Relaxed crystal structures

TlAlSe2 (I4/mcm), relaxed in r2SCAN+rVV10:
{"group": "I4/mcm", "cell": {"a": 8.073, "c": 6.347}, "sites": [["Tl", "4a", 0, 0, 0.25], ["Al", "4b", 0, 0.5, 0.25], ["Se", "8h", 0.1593, 0.6593, 0]]}

NaAlTe2 (C2/c), relaxed in r2SCAN+rVV10:
{"group": "C2/c", "cell": {"a": 9.72, "b": 9.259, "c": 6.799, "beta": 128.45}, "sites": [["Na", "4e", 0, 0.4275, 0.25], ["Al", "4e", 0, -0.0065, 0.25], ["Te", "8f", 0.1931, 0.1491, 0.1798]]}

LiAlTe2 (Ibam), relaxed in r2SCAN+rVV10:
{"group": "Ibam", "cell": {"a": 6.493, "b": 11.235, "c": 6.395}, "sites": [["Li", "4a", 0, 0, 0.25], ["Al", "4b", 0.5, 0, 0.25], ["Te", "8j", 0.2235, 0.3651, 0]]}

TlAlS2 (C2/c), relaxed in r2SCAN+rVV10:
{"group": "C2/c", "cell": {"a": 10.259, "b": 10.256, "c": 15.132, "beta": 99.87}, "sites": [["Tl", "8f", 0.036, 0.1879, 0.3886], ["Tl", "8f", 0.2155, 0.439, 0.1131], ["Al", "8f", 0.102, 0.1886, 0.6632], ["Al", "8f", 0.1453, 0.4357, 0.8378], ["S", "4e", 0, 0.4343, 0.25], ["S", "4e", 0, 0.9418, 0.25], ["S", "8f", 0.0437, 0.3124, 0.9287], ["S", "8f", 0.2062, 0.0631, 0.5748], ["S", "8f", 0.246, 0.1884, 0.2488]]}

HgAlS2 (Pbam), relaxed in r2SCAN+rVV10:
{"group": "Pbam", "cell": {"a": 6.169, "b": 16.377, "c": 3.669}, "sites": [["Hg", "4h", 0.1215, 0.065, 0.5], ["Al", "4g", 0.607, 0.1865, 0], ["S", "4g", 0.9727, 0.1868, 0], ["S", "4h", 0.5142, 0.1126, 0.5]]}

HgAlS2 (Amm2), relaxed in r2SCAN+rVV10:
{"group": "Amm2", "cell": {"a": 3.667, "b": 16.655, "c": 6.25}, "sites": [["Hg", "4d", 0, 0.0781, 0], ["Al", "4e", 0.5, 0.1838, 0.47], ["S", "4d", 0, 0.1148, 0.5639], ["S", "4e", 0.5, 0.1896, 0.1052]]}

HgAlS2 (C2), relaxed in r2SCAN+rVV10:
{"group": "C2", "cell": {"a": 16.481, "b": 6.236, "c": 3.667, "beta": 91.74}, "sites": [["Hg", "4c", 0.074, 0, 0.8853], ["Al", "4c", 0.1829, 0.4639, 0.4647], ["S", "4c", 0.1893, 0.098, 0.466], ["S", "4c", 0.1134, 0.5589, 0.9544]]}

HgAlS2 (C2/m), relaxed in r2SCAN+rVV10:
{"group": "C2/m", "cell": {"a": 10.277, "b": 5.906, "c": 7.086, "beta": 120.31}, "sites": [["Hg", "4i", 0.1458, 0, 0.6101], ["Al", "4g", 0, 0.2437, 0], ["S", "4i", 0.1831, 0, 0.0573], ["S", "4i", 0.417, 0, 0.7186]]}

HgAlS2 (P-1), relaxed in r2SCAN+rVV10:
{"group": "P-1", "cell": {"a": 5.856, "b": 6.065, "c": 13.298, "alpha": 107.57, "beta": 69.06, "gamma": 118.43}, "sites": [["Hg", "2i", 0.3145, 0.2783, 0.192], ["Hg", "2i", 0.6801, 0.5264, 0.2989], ["Al", "2i", 0.0066, 0.2601, -0.0015], ["Al", "2i", 0.2428, -0.0212, 0.5004], ["S", "2i", 0.8838, 1.0425, 0.1382], ["S", "2i", 0.2994, 0.6656, 0.0335], ["S", "2i", 0.0689, -0.0901, 0.3601], ["S", "2i", 0.6538, 0.3055, 0.4752]]}

HgAlS2 (P21/c), relaxed in r2SCAN+rVV10:
{"group": "P2_1/c", "cell": {"a": 6.855, "b": 5.897, "c": 10.117, "beta": 117.5}, "sites": [["Hg", "4e", 0.4009, 0.3345, 0.0286], ["Al", "4e", -0.0026, 0.1164, 0.1358], ["S", "4e", 0.0664, 0.4858, 0.1823], ["S", "4e", 0.2809, 0.9754, 0.0974]]}

HgAlS2 (P-1), relaxed in r2SCAN+rVV10:
{"group": "P-1", "cell": {"a": 6.896, "b": 5.909, "c": 20.361, "alpha": 90.21, "beta": 117.81, "gamma": 90.33}, "sites": [["Hg", "2i", 0.3902, 0.3349, 0.0087], ["Hg", "2i", 0.3858, 0.8309, 0.2616], ["Hg", "2i", 0.5942, 0.1612, 0.2384], ["Hg", "2i", 0.4004, 0.6644, 0.514], ["Al", "2i", -0.0033, 0.1278, 0.0639], ["Al", "2i", -0.0054, 0.3692, 0.1868], ["Al", "2i", -0.0089, 0.6142, 0.3187], ["Al", "2i", 0.0002, 0.1152, 0.4321], ["S", "2i", 0.2822, 0.9806, 0.0496], ["S", "2i", 0.2749, 0.4757, 0.3006], ["S", "2i", 0.7126, 0.518, 0.2029], ["S", "2i", 0.2805, 0.0236, 0.5475], ["S", "2i", 0.057, 0.495, 0.0946], ["S", "2i", 0.9343, 0.0026, 0.1557], ["S", "2i", 0.056, 0.9849, 0.3398], ["S", "2i", 0.9328, 0.4839, 0.4098]]}
